Relaxed surfaces of BeCO3 (R-3c)

Miller indices refer to the conventional cell with roughly a = 4.2 Å, c = 13.3 Å. A slab's termination, or an adsorbate's site, needn't be the most stable one. Unless it was free, the lattice is the bulk crystal's, which may come from another functional.

A (01-18) slab (14 Be, 14 C and 42 O atoms), relaxed in r2SCAN with the first 26 atoms held:
70
Lattice="4.2886 0 0 0 10.8714 0 0 0 23.5252" pbc="T T F"
C 0 0.055 10.231
O 1.283 0.055 10.231
Be 0 2.773 10.231
C 0 5.491 10.231
O 3.006 5.491 10.231
Be 0 8.209 10.231
O 0.641 4.479 10.689
O 3.647 9.914 10.689
O 2.786 3.119 11.305
O 1.503 8.555 11.305
O 0.862 2.107 11.763
C 2.144 2.107 11.763
Be 2.144 4.825 11.763
C 2.144 7.543 11.763
O 3.427 7.543 11.763
Be 2.144 10.261 11.763
O 2.786 1.095 12.221
O 1.503 6.531 12.221
O 3.647 5.171 12.836
O 0.641 10.607 12.836
Be 0 1.441 13.294
C 0 4.159 13.294
O 1.283 4.159 13.294
Be 0 6.877 13.294
C 0 9.595 13.294
O 3.006 9.595 13.294
O 0.378 2.565 6.73
O 3.911 8 6.73
C 4.127 1.459 7.068
C 0.162 6.895 7.068
O 2.879 1.361 7.159
O 1.41 6.796 7.159
O 0.573 0.361 7.344
O 3.716 5.797 7.344
Be 0.099 4.034 7.541
Be 4.189 9.47 7.541
O 1.585 4.438 8.079
O 2.704 9.874 8.079
Be 2.022 0.563 8.243
Be 2.266 5.999 8.243
C 2.164 3.424 8.682
O 3.444 3.463 8.739
O 0.845 8.899 8.739
C 2.125 8.86 8.682
O 1.485 2.494 9.142
O 2.804 7.93 9.142
O 3.682 1.08 9.767
O 0.607 6.516 9.767
O 3.682 3.134 13.758
O 0.607 8.57 13.758
O 1.485 1.72 14.383
O 2.804 7.156 14.383
C 2.164 0.79 14.843
O 3.444 0.751 14.786
O 0.845 6.187 14.786
C 2.125 6.226 14.843
Be 2.022 3.651 15.282
Be 2.266 9.086 15.282
O 2.704 5.211 15.447
O 1.585 10.647 15.447
Be 0.099 0.18 15.984
Be 4.189 5.616 15.984
O 0.573 3.853 16.182
O 3.716 9.289 16.182
O 2.879 2.854 16.366
O 1.41 8.289 16.366
C 4.127 2.755 16.458
C 0.162 8.191 16.458
O 0.378 1.649 16.795
O 3.911 7.085 16.795

A (01-12) slab (8 Be, 8 C and 24 O atoms), relaxed in r2SCAN with the first 16 atoms held:
40
Lattice="4.2886 0 0 0 5.1212 0 0 0 26.4244" pbc="T T F"
O 2.786 0.61 10.934
O 3.647 3.171 10.934
Be 0 1.53 11.587
Be 2.144 4.091 11.587
O 1.503 2.449 12.24
O 0.641 5.01 12.24
C 2.144 1.912 13.212
O 3.427 1.912 13.212
C 0 4.473 13.212
O 3.006 4.473 13.212
O 1.503 1.375 14.185
O 0.641 3.936 14.185
Be 0 2.295 14.838
Be 2.144 4.855 14.838
O 3.647 0.654 15.491
O 2.786 3.214 15.491
O 3.907 3.88 6.111
C 0.481 3.869 6.922
O 1.06 2.77 7.521
O 1.103 4.948 7.508
Be 0.463 1.281 8.178
Be 1.905 3.833 8.465
O 3.115 1.346 8.789
O 3.458 3.952 8.886
O 1.109 1.289 9.709
C 2.382 1.095 9.786
C 4.163 3.676 9.886
O 1.155 3.856 9.916
O 0.989 2.529 16.508
C 2.27 2.709 16.538
C 4.051 0.17 16.639
O 1.036 5.096 16.715
O 2.975 2.434 17.539
O 3.318 5.039 17.636
Be 0.24 2.552 17.959
Be 1.681 5.104 18.246
O 1.041 1.437 18.916
O 1.085 3.615 18.903
C 1.663 2.516 19.503
O 2.526 2.506 20.313

A (20-25) slab (14 Be, 14 C and 42 O atoms), relaxed in r2SCAN with the first 29 atoms held:
70
Lattice="4.2886 0 0 -2.1443 10.8951 0 0 0 25.1815" pbc="T T F"
O 0.641 2.136 10.53
O -0.862 10.411 10.681
C 2.144 10.411 10.681
O -1.503 7.79 10.831
Be 2.144 1.141 11.063
O -0.641 5.387 11.295
C 0 2.767 11.445
O 3.006 2.767 11.445
O 3.647 0.147 11.595
Be 2.144 4.392 11.827
O 0.641 8.638 12.059
C 0 6.018 12.209
O 1.283 6.018 12.209
O 0.641 3.398 12.359
Be 2.144 7.644 12.591
O 1.503 0.995 12.823
O -1.283 9.269 12.973
C 0 9.269 12.973
O -0.641 6.649 13.123
Be 0 0 13.355
O 2.786 4.246 13.587
C 2.144 1.626 13.737
O 3.427 1.626 13.737
O 0.641 9.901 13.887
Be 0 3.251 14.119
O 1.503 7.497 14.351
O 0.862 4.877 14.501
C 2.144 4.877 14.501
O 1.503 2.257 14.651
O -0.965 7.232 6.354
C -0.328 8.204 6.859
O 0.911 8.303 6.851
O 3.16 0.014 7.334
Be 2.156 7.602 7.364
O -1.086 9.067 7.51
C 2.545 0.783 8.103
Be -1.914 10.309 8.074
O 1.225 0.755 8.205
O 1.327 3.294 8.221
O 3.224 4.3 8.839
O 2.566 6.948 8.773
O 3.137 1.604 8.885
Be 0.421 2.071 8.882
C 1.976 4.075 8.963
O 1.592 9.982 9.601
C 2.032 7.437 9.82
O 0.767 7.54 9.831
Be -0.154 5.061 9.87
O 1.363 4.676 9.956
Be -0.098 8.559 10.693
O -1.696 10.779 15.026
C 2.108 8.055 15.336
O 2.781 5.431 15.432
O -0.862 8.016 15.446
Be -0.273 6.409 15.61
Be 0.209 9.506 15.636
C 4.052 0.33 16.048
O 2.833 0.004 16.224
O 1.461 8.654 16.217
O 0.338 1.091 16.874
O 0.481 6.207 16.953
Be 0.707 2.161 17.861
C -0.053 6.443 18.099
O -1.287 6.762 18.178
O 2.186 2.248 18.265
O -0.184 3.328 18.322
C 2.849 3.304 18.553
Be 2.044 5.793 18.851
O 2.285 4.311 19.084
O 0.639 6.341 19.156
